Relaxed structures: C2/m TaSb2(001) on F-43m NiMnSb(110)

4 cells of TaSb2(001) on 3 of NiMnSb(110), with [010] along [1-1-2]; the film is strained by −0.8% and −2.2% in the plane and +1.1% along its normal. The learned potential PET-MAD placed the film on the substrate, for up to three pairs of terminations. DFT then relaxed up to 6 Å on each side of the interface, with the rest of the substrate held and the rest of the film rigid, and the same atoms of each slab alone.

The interface (18 Mn, 18 Ni, 50 Sb and 16 Ta atoms), relaxed in r2SCAN+rVV10:
102
Lattice="4.1483 5.8666 0 -8.2965 5.8666 0 0 0 38.4" pbc="T T F"
Ni 0 1.467 6.575
Mn -2.074 2.933 6.575
Mn 2.074 2.933 6.575
Sb -6.222 5.867 6.575
Sb -2.074 5.867 6.575
Sb 2.074 5.867 6.575
Ni -4.148 7.333 6.575
Ni 0 7.333 6.575
Mn -2.074 8.8 6.575
Mn 0 0 8.649
Sb -4.148 2.933 8.649
Sb 0 2.933 8.649
Ni -6.222 4.4 8.649
Ni -2.074 4.4 8.649
Ni 2.074 4.4 8.649
Mn -4.148 5.867 8.649
Mn 0 5.867 8.649
Sb -4.148 8.8 8.649
Ni 0 1.467 10.723
Mn -2.074 2.933 10.723
Mn 2.074 2.933 10.723
Sb -6.222 5.867 10.723
Sb -2.074 5.867 10.723
Sb 2.074 5.867 10.723
Ni -4.148 7.333 10.723
Ni 0 7.333 10.723
Mn -2.074 8.8 10.723
Sb 0.003 2.934 12.775
Ni -6.201 4.402 12.816
Ni -2.075 4.391 12.83
Ni 2.084 4.398 12.797
Mn -4.139 5.855 12.79
Mn 0.003 5.858 12.815
Sb -4.127 8.803 12.778
Sb 0.014 8.773 12.816
Mn -4.142 11.719 12.783
Ni 0.029 1.426 14.803
Ni -4.127 7.324 14.82
Mn -6.185 8.796 14.827
Mn -2.111 2.953 14.922
Sb -6.185 5.834 14.938
Sb -2.053 5.841 14.943
Sb 2.103 5.84 14.907
Ni 0.025 7.284 14.91
Mn -2.032 8.8 14.869
Sb 0.006 2.955 16.713
Sb -4.086 8.837 16.828
Mn -4.111 6.057 16.948
Mn -8.199 5.888 16.954
Sb -0.076 8.648 17.02
Ni -6.154 4.393 17.133
Ni 2.173 4.463 17.068
Mn 0.086 5.846 17.09
Ni -2.149 4.52 17.212
Ta -2.333 7.649 18.983
Ta 0.807 3.332 19.217
Ta -4.321 4.639 19.161
Ta 2.734 6.079 19.153
Sb -5.183 7.394 19.584
Sb -3.064 10.445 19.569
Sb -2.008 3.001 19.651
Sb -0.045 6.003 19.758
Sb -0.743 8.686 21.249
Sb 0.312 1.346 21.274
Sb 2.402 4.294 21.349
Sb -2.796 5.788 21.256
Ta -3.54 8.492 21.741
Ta -0.421 4.087 21.838
Ta -5.611 5.56 21.805
Ta 1.643 7.011 21.851
Sb -2.206 3.135 23.829
Sb -0.132 6.068 23.829
Sb -5.317 7.535 23.829
Sb -3.243 10.468 23.829
Sb 0.781 3.257 24.326
Sb -4.405 4.724 24.326
Sb 2.855 6.19 24.326
Sb -2.33 7.657 24.326
Ta -0.985 2.297 26.327
Ta 1.089 5.231 26.327
Ta -4.096 6.697 26.327
Ta -2.022 9.631 26.327
Sb -1.748 5.008 26.905
Sb -6.933 6.475 26.905
Sb 0.326 7.942 26.905
Sb -4.859 9.408 26.905
Sb 0.611 3.358 28.545
Sb -4.575 4.825 28.545
Sb 2.685 6.292 28.545
Sb -2.501 7.758 28.545
Ta -2.221 3.153 29.083
Ta -0.147 6.087 29.083
Ta -5.332 7.553 29.083
Ta -3.258 10.486 29.083
Sb -1.989 5.191 31.095
Sb -7.174 6.658 31.095
Sb 0.085 8.124 31.095
Sb -5.1 9.591 31.095
Sb -1.244 2.47 31.787
Sb 0.83 5.403 31.787
Sb -4.356 6.869 31.787
Sb -2.281 9.803 31.787

The strained slab of C2/m TaSb2(001) alone (32 Sb and 16 Ta atoms), relaxed in r2SCAN+rVV10:
48
Lattice="4.1483 5.8666 0 -8.2965 5.8666 0 0 0 25.6" pbc="T T F"
Sb -2.094 3.095 6.484
Sb -0.02 6.028 6.482
Sb -5.206 7.495 6.483
Sb -3.131 10.428 6.483
Ta 0.689 3.326 6.635
Ta -4.496 4.793 6.635
Ta 2.763 6.26 6.635
Ta -2.422 7.726 6.635
Sb 0.384 1.343 8.559
Sb 2.458 4.276 8.559
Sb -2.727 5.743 8.559
Sb -0.653 8.676 8.559
Ta -0.383 4.084 8.975
Ta -5.569 5.551 8.975
Ta 1.691 7.017 8.975
Ta -3.494 8.484 8.975
Sb -2.167 3.134 11.045
Sb -0.093 6.067 11.045
Sb -5.278 7.534 11.045
Sb -3.204 10.467 11.045
Sb 0.82 3.256 11.542
Sb -4.366 4.723 11.542
Sb 2.894 6.189 11.542
Sb -2.291 7.656 11.542
Ta -0.946 2.296 13.543
Ta 1.128 5.23 13.543
Ta -4.057 6.696 13.543
Ta -1.983 9.63 13.543
Sb -1.709 5.007 14.121
Sb -6.894 6.474 14.121
Sb 0.365 7.94 14.121
Sb -4.82 9.407 14.121
Sb 0.65 3.357 15.762
Sb -4.536 4.824 15.762
Sb 2.724 6.29 15.762
Sb -2.462 7.757 15.762
Ta -2.182 3.152 16.299
Ta -0.108 6.085 16.299
Ta -5.293 7.552 16.299
Ta -3.219 10.485 16.299
Sb -1.95 5.19 18.311
Sb -7.135 6.656 18.311
Sb 0.124 8.123 18.311
Sb -5.061 9.59 18.311
Sb -1.205 2.468 19.004
Sb 0.869 5.402 19.004
Sb -4.317 6.868 19.004
Sb -2.242 9.802 19.004

The interface (18 Mn, 18 Ni, 50 Sb and 16 Ta atoms), relaxed in r2SCAN+rVV10:
102
Lattice="4.1483 5.8666 0 -8.2965 5.8666 0 0 0 40.32" pbc="T T F"
Ni 0 1.467 6.967
Mn -2.074 2.933 6.967
Mn 2.074 2.933 6.967
Sb -6.222 5.867 6.967
Sb -2.074 5.867 6.967
Sb 2.074 5.867 6.967
Ni -4.148 7.333 6.967
Ni 0 7.333 6.967
Mn -2.074 8.8 6.967
Mn 0 0 9.041
Sb -4.148 2.933 9.041
Sb 0 2.933 9.041
Ni -6.222 4.4 9.041
Ni -2.074 4.4 9.041
Ni 2.074 4.4 9.041
Mn -4.148 5.867 9.041
Mn 0 5.867 9.041
Sb -4.148 8.8 9.041
Ni 0 1.467 11.115
Mn -2.074 2.933 11.115
Mn 2.074 2.933 11.115
Sb -6.222 5.867 11.115
Sb -2.074 5.867 11.115
Sb 2.074 5.867 11.115
Ni -4.148 7.333 11.115
Ni 0 7.333 11.115
Mn -2.074 8.8 11.115
Sb -0.014 2.931 13.198
Ni -2.087 4.402 13.194
Ni 2.064 4.399 13.184
Mn -4.157 5.874 13.197
Mn -0.02 5.862 13.185
Mn 4.141 5.862 13.182
Sb -4.152 8.798 13.187
Sb -0.006 8.802 13.184
Ni -2.081 10.268 13.185
Sb -6.225 5.898 15.246
Sb 2.058 5.889 15.249
Ni -0.03 7.322 15.234
Ni -0.017 1.453 15.255
Mn -2.102 2.927 15.276
Mn 2.043 2.972 15.258
Sb -2.108 5.861 15.29
Ni -4.17 7.336 15.271
Mn -2.073 8.802 15.262
Ni -6.188 4.432 17.243
Sb -4.206 8.986 17.168
Sb 0.096 2.924 17.314
Ni -2.092 4.348 17.311
Sb -0.011 8.761 17.335
Ni 2.047 4.556 17.366
Mn -0.134 5.923 17.381
Mn 0.033 0.144 17.527
Mn -4.145 5.855 17.495
Sb 1.854 6.183 19.314
Sb -3.198 7.608 19.441
Sb -6.395 5.448 19.514
Sb -1.446 4.088 19.658
Ta -1.458 1.925 21.461
Ta 0.598 4.81 21.471
Ta -4.598 6.268 21.473
Ta -2.471 9.244 21.504
Sb 1.358 2.12 21.935
Sb -3.84 3.556 21.973
Sb 3.445 5.005 21.95
Sb -1.735 6.487 22.016
Sb -1.003 3.768 23.636
Sb -6.2 5.245 23.641
Sb 1.074 6.699 23.597
Sb -4.122 8.172 23.611
Ta -0.26 1.05 24.134
Ta 1.803 3.979 24.157
Ta -3.388 5.438 24.152
Ta -1.306 8.395 24.172
Sb -3.659 3.458 26.174
Sb -1.585 6.391 26.174
Sb -6.77 7.858 26.174
Sb -4.696 10.791 26.174
Sb -1.46 1.869 26.672
Sb 0.614 4.802 26.672
Sb -4.572 6.269 26.672
Sb -2.498 9.202 26.672
Ta 0.313 2.824 28.684
Ta -4.872 4.291 28.684
Ta 2.387 5.758 28.684
Ta -2.798 7.224 28.684
Sb -2.025 4.476 29.166
Sb -7.21 5.942 29.166
Sb 0.049 7.409 29.166
Sb -5.136 8.876 29.166
Sb -1.341 1.793 30.943
Sb 0.733 4.726 30.943
Sb -4.452 6.193 30.943
Sb -2.378 9.126 30.943
Ta -3.648 3.424 31.264
Ta -1.574 6.357 31.264
Ta -6.759 7.824 31.264
Ta -4.685 10.757 31.264
Sb 0.341 0.608 33.369
Sb 2.415 3.541 33.369
Sb -2.77 5.008 33.369
Sb -0.696 7.941 33.369

The strained slab of C2/m TaSb2(001) alone (32 Sb and 16 Ta atoms), relaxed in r2SCAN+rVV10:
48
Lattice="4.1483 5.8666 0 -8.2965 5.8666 0 0 0 26.88" pbc="T T F"
Sb -1.308 4.042 6.547
Sb -6.549 5.44 6.55
Sb 2.065 6.075 6.529
Sb -3.192 7.451 6.53
Ta -1.492 2.064 8.474
Ta 0.517 4.776 8.464
Ta -4.742 6.269 8.475
Ta -2.48 9.339 8.466
Sb 3.437 5.036 8.935
Sb -1.752 6.498 8.932
Sb 1.318 2.124 8.983
Sb -3.861 3.6 8.982
Sb 1.023 6.735 10.586
Sb -4.159 8.207 10.586
Sb -1.042 3.815 10.685
Sb -6.242 5.261 10.687
Ta -0.307 1.081 11.124
Ta 1.763 4.019 11.144
Ta -3.418 5.481 11.123
Ta -1.35 8.416 11.144
Sb -3.701 3.492 13.159
Sb -1.627 6.426 13.159
Sb -6.813 7.892 13.159
Sb -4.739 10.825 13.159
Sb -1.503 1.903 13.656
Sb 0.571 4.836 13.656
Sb -4.614 6.303 13.656
Sb -2.54 9.236 13.656
Ta 0.271 2.859 15.668
Ta -4.915 4.325 15.668
Ta 2.345 5.792 15.668
Ta -2.84 7.259 15.668
Sb -2.067 4.51 16.15
Sb -7.253 5.977 16.15
Sb 0.007 7.444 16.15
Sb -5.178 8.91 16.15
Sb -1.384 1.828 17.928
Sb 0.69 4.761 17.928
Sb -4.495 6.228 17.928
Sb -2.421 9.161 17.928
Ta -3.69 3.458 18.248
Ta -1.616 6.391 18.248
Ta -6.801 7.858 18.248
Ta -4.727 10.791 18.248
Sb 0.299 0.643 20.354
Sb 2.373 3.576 20.354
Sb -2.813 5.043 20.354
Sb -0.739 7.976 20.354

The interface (18 Mn, 18 Ni, 50 Sb and 16 Ta atoms), relaxed in r2SCAN+rVV10:
102
Lattice="4.1483 5.8666 0 -8.2965 5.8666 0 0 0 38.4" pbc="T T F"
Ni 0 1.467 6.724
Mn -2.074 2.933 6.724
Mn 2.074 2.933 6.724
Sb -6.222 5.867 6.724
Sb -2.074 5.867 6.724
Sb 2.074 5.867 6.724
Ni -4.148 7.333 6.724
Ni 0 7.333 6.724
Mn -2.074 8.8 6.724
Mn 0 0 8.798
Sb -4.148 2.933 8.798
Sb 0 2.933 8.798
Ni -6.222 4.4 8.798
Ni -2.074 4.4 8.798
Ni 2.074 4.4 8.798
Mn -4.148 5.867 8.798
Mn 0 5.867 8.798
Sb -4.148 8.8 8.798
Ni 0 1.467 10.872
Mn -2.074 2.933 10.872
Mn 2.074 2.933 10.872
Sb -6.222 5.867 10.872
Sb -2.074 5.867 10.872
Sb 2.074 5.867 10.872
Ni -4.148 7.333 10.872
Ni 0 7.333 10.872
Mn -2.074 8.8 10.872
Mn -0.008 5.827 12.921
Mn -4.155 5.859 12.943
Sb -4.149 8.796 12.936
Sb 0 8.782 12.939
Ni -2.072 10.262 12.941
Sb -0.008 2.901 12.965
Ni -2.082 4.385 12.952
Ni 2.063 4.379 12.957
Mn 4.133 5.857 12.961
Mn -2.084 2.909 15.005
Mn 2.059 2.918 15.043
Sb -6.231 5.849 15.03
Sb -2.11 5.83 15.049
Ni -0.012 7.235 14.956
Ni -4.166 7.319 15.006
Mn -2.073 8.747 14.965
Ni -0.012 1.42 15.071
Sb 2.072 5.827 15.061
Sb 0.026 8.737 16.908
Sb -4.136 8.897 16.938
Sb -0.048 3.022 16.984
Ni -2.023 10.197 17.007
Mn -4.195 5.858 17.119
Ni -2.175 4.424 17.166
Ni 2.051 4.414 17.196
Mn -0.127 5.924 17.187
Mn -8.258 5.878 17.265
Sb -5.658 4.32 19.408
Sb 1.654 5.702 19.38
Sb -3.81 7.168 19.511
Sb -0.867 2.307 19.639
Sb -2.679 4.405 19.833
Sb -0.84 7.228 19.874
Sb -6.104 8.677 20.07
Sb -3.805 11.451 20.192
Ta -4.607 3.341 21.876
Ta 2.585 4.753 22.032
Ta -2.569 6.262 21.975
Ta 0.536 1.808 22.069
Sb -0.222 4.557 22.545
Sb -2.299 1.626 22.573
Sb -5.378 6.036 22.567
Sb -3.297 8.974 22.566
Sb -0.97 7.326 24.147
Sb -3.053 4.376 24.153
Sb -6.153 8.771 24.212
Sb -4.087 11.688 24.217
Ta -0.678 2.697 24.749
Ta -5.863 4.164 24.749
Ta 1.396 5.63 24.749
Ta -3.789 7.097 24.749
Sb -2.446 1.738 26.751
Sb -0.372 4.672 26.751
Sb -5.557 6.138 26.751
Sb -3.483 9.072 26.751
Sb 0.541 1.861 27.248
Sb -4.645 3.328 27.248
Sb 2.615 4.794 27.248
Sb -2.57 6.261 27.248
Ta -1.232 0.907 29.282
Ta 0.842 3.84 29.282
Ta -4.343 5.307 29.282
Ta -2.269 8.24 29.282
Sb -2.018 3.664 29.723
Sb -7.203 5.131 29.723
Sb 0.056 6.597 29.723
Sb -5.129 8.064 29.723
Ta -2.374 1.715 31.676
Sb 0.41 1.945 31.683
Sb -4.776 3.412 31.683
Ta -0.3 4.648 31.676
Sb 2.484 4.879 31.683
Ta -5.485 6.115 31.676
Sb -2.702 6.345 31.683
Ta -3.411 9.048 31.676

The strained slab of C2/m TaSb2(001) alone (32 Sb and 16 Ta atoms), relaxed in r2SCAN+rVV10:
48
Lattice="4.1483 5.8666 0 -8.2965 5.8666 0 0 0 25.6" pbc="T T F"
Sb -0.393 2.504 6.591
Sb -5.603 3.977 6.605
Sb 1.619 5.387 6.604
Sb -3.543 6.845 6.59
Sb -2.774 4.136 7.381
Sb -0.727 7.095 7.363
Sb -5.879 8.537 7.383
Sb -3.845 11.494 7.361
Ta 0.54 1.798 9.312
Ta 2.609 4.73 9.311
Ta -2.572 6.195 9.312
Ta -0.5 9.133 9.311
Sb -0.216 4.529 9.863
Sb -5.401 5.997 9.863
Sb 1.857 7.464 9.86
Sb -3.328 8.93 9.861
Sb -3.056 4.339 11.498
Sb -0.981 7.273 11.496
Sb -6.167 8.739 11.498
Sb -4.093 11.672 11.495
Ta -0.697 2.669 12.059
Ta 1.377 5.603 12.059
Ta -3.808 7.069 12.059
Ta -1.734 10.003 12.059
Sb -0.391 4.644 14.061
Sb -5.576 6.111 14.061
Sb 1.683 7.577 14.061
Sb -3.502 9.044 14.061
Sb 0.522 1.833 14.559
Sb -4.663 3.3 14.559
Sb 2.596 4.766 14.559
Sb -2.589 6.233 14.559
Ta 0.823 3.812 16.592
Ta -4.362 5.279 16.592
Ta 2.897 6.746 16.592
Ta -2.288 8.212 16.592
Sb -2.037 3.636 17.033
Sb 0.037 6.57 17.033
Sb -5.148 8.036 17.033
Sb -3.074 10.97 17.033
Sb 0.391 1.918 18.993
Ta -0.319 4.621 18.987
Sb 2.465 4.851 18.993
Ta -5.504 6.087 18.987
Sb -2.721 6.318 18.993
Ta 1.756 7.554 18.987
Ta -3.43 9.021 18.987
Sb -0.646 9.251 18.993
